Relaxed crystal structures

InWO4 (Cmmm), relaxed in r2SCAN+U:
{"group": "Cmmm", "cell": {"a": 6.641, "b": 6.765, "c": 3.235}, "sites": [["In", "2a", 0, 0, 0], ["W", "2c", 0.5, 0, 0.5], ["O", "4h", 0.2141, 0, 0.5], ["O", "4i", 0, 0.318, 0]]}

FeWO4 (Cmmm), relaxed in r2SCAN+U:
{"group": "Cmmm", "cell": {"a": 6.437, "b": 6.541, "c": 3.121}, "sites": [["Fe", "2a", 0, 0, 0], ["W", "2c", 0.5, 0, 0.5], ["O", "4h", 0.2042, 0, 0.5], ["O", "4i", 0, 0.3063, 0]]}

MgWO4 (Cmmm), relaxed in r2SCAN+U:
{"group": "Cmmm", "cell": {"a": 6.474, "b": 6.808, "c": 3.013}, "sites": [["Mg", "2a", 0, 0, 0], ["W", "2c", 0.5, 0, 0.5], ["O", "4h", 0.2134, 0, 0.5], ["O", "4i", 0, 0.3152, 0]]}

GeWO4 (Cmmm), relaxed in HSE06:
{"group": "Cmmm", "cell": {"a": 6.47, "b": 6.681, "c": 2.837}, "sites": [["Ge", "2a", 0, 0, 0], ["W", "2c", 0.5, 0, 0.5], ["O", "4h", 0.1928, 0, 0.5], ["O", "4i", 0, 0.2807, 0]]}

CuWO4 (Cmmm), relaxed in r2SCAN+U:
{"group": "Cmmm", "cell": {"a": 6.333, "b": 7.398, "c": 2.942}, "sites": [["Cu", "2a", 0, 0, 0], ["W", "2c", 0.5, 0, 0.5], ["O", "4h", 0.2013, 0, 0.5], ["O", "4i", 0, 0.3297, 0]]}
